Relaxed structures: Pnma Co2Si(001) on I4/mmm Cs2HgO2(110)

5 cells of Co2Si(001) on 2 of Cs2HgO2(110), with [1-10] along [1-10]; the film is strained by +4.8% and −2.3% in the plane and −0.9% along its normal. The learned potential PET-MAD placed the film on the substrate, for up to three pairs of terminations. DFT then relaxed up to 6 Å on each side of the interface, with the rest of the substrate held and the rest of the film rigid, and the same atoms of each slab alone.

The strained slab of Pnma Co2Si(001) alone (80 Co and 40 Si atoms), relaxed in r2SCAN+rVV10:
120
Lattice="6.1627 0 0 0 14.5792 0 0 0 25.6" pbc="T T F"
Co 0.223 2.261 6.538
Co 2.688 5.177 6.538
Co 5.153 8.092 6.538
Co 1.455 11.008 6.538
Co 3.921 13.924 6.538
Si 2.096 0.764 6.654
Si 4.561 3.68 6.654
Si 0.864 6.595 6.654
Si 3.329 9.511 6.654
Si 5.794 12.427 6.654
Co 6.098 0.055 7.418
Co 2.401 2.971 7.418
Co 4.866 5.887 7.418
Co 1.168 8.803 7.418
Co 3.633 11.719 7.418
Co 4.209 1.537 7.747
Co 0.512 4.453 7.747
Co 2.977 7.369 7.747
Co 5.442 10.285 7.747
Co 1.744 13.201 7.747
Si 0.128 2.313 8.698
Si 2.594 5.229 8.698
Si 5.059 8.145 8.698
Si 1.361 11.061 8.698
Si 3.826 13.977 8.698
Co 1.941 0.91 8.94
Co 4.406 3.825 8.94
Co 0.708 6.741 8.94
Co 3.173 9.657 8.94
Co 5.638 12.573 8.94
Co 5.566 0.44 9.796
Co 1.868 3.356 9.796
Co 4.333 6.271 9.796
Co 0.636 9.187 9.796
Co 3.101 12.103 9.796
Si 3.665 1.963 10.022
Si 6.13 4.878 10.022
Si 2.433 7.794 10.022
Si 4.898 10.71 10.022
Si 1.2 13.626 10.022
Co 5.723 2.752 10.879
Co 2.026 5.667 10.879
Co 4.491 8.583 10.879
Co 0.793 11.499 10.879
Co 3.258 14.415 10.879
Co 1.406 1.29 11.295
Co 3.871 4.206 11.295
Co 0.173 7.122 11.295
Co 2.638 10.038 11.295
Co 5.103 12.954 11.295
Si 5.488 0.518 12.096
Si 1.79 3.434 12.096
Si 4.255 6.35 12.096
Si 0.557 9.266 12.096
Si 3.023 12.182 12.096
Co 3.702 1.906 12.337
Co 0.005 4.822 12.337
Co 2.47 7.738 12.337
Co 4.935 10.654 12.337
Co 1.237 13.57 12.337
Co 0.077 2.366 13.26
Co 2.542 5.282 13.26
Co 5.007 8.198 13.26
Co 1.309 11.114 13.26
Co 3.774 14.03 13.26
Si 1.991 0.837 13.5
Si 4.456 3.753 13.5
Si 0.759 6.669 13.5
Si 3.224 9.585 13.5
Si 5.689 12.501 13.5
Co 6.091 0.055 14.282
Co 2.393 2.971 14.282
Co 4.858 5.887 14.282
Co 1.161 8.802 14.282
Co 3.626 11.718 14.282
Co 4.243 1.51 14.711
Co 0.546 4.426 14.711
Co 3.011 7.341 14.711
Co 5.476 10.257 14.711
Co 1.778 13.173 14.711
Si 0.115 2.313 15.555
Si 2.58 5.229 15.555
Si 5.045 8.145 15.555
Si 1.348 11.061 15.555
Si 3.813 13.976 15.555
Co 1.907 0.926 15.796
Co 4.372 3.842 15.796
Co 0.674 6.758 15.796
Co 3.139 9.674 15.796
Co 5.604 12.59 15.796
Co 5.542 0.448 16.641
Co 1.844 3.364 16.641
Co 4.309 6.28 16.641
Co 0.612 9.196 16.641
Co 3.077 12.112 16.641
Si 3.663 1.956 16.85
Si 6.128 4.872 16.85
Si 2.431 7.787 16.85
Si 4.896 10.703 16.85
Si 1.198 13.619 16.85
Co 5.707 2.758 17.8
Co 2.009 5.674 17.8
Co 4.474 8.59 17.8
Co 0.776 11.506 17.8
Co 3.241 14.422 17.8
Co 1.351 1.315 18.164
Co 3.817 4.231 18.164
Co 0.119 7.147 18.164
Co 2.584 10.063 18.164
Co 5.049 12.979 18.164
Si 5.299 0.639 18.909
Si 1.601 3.555 18.909
Si 4.066 6.47 18.909
Si 0.369 9.386 18.909
Si 2.834 12.302 18.909
Co 3.485 2.061 18.996
Co 5.95 4.977 18.996
Co 2.252 7.893 18.996
Co 4.717 10.809 18.996
Co 1.02 13.725 18.996
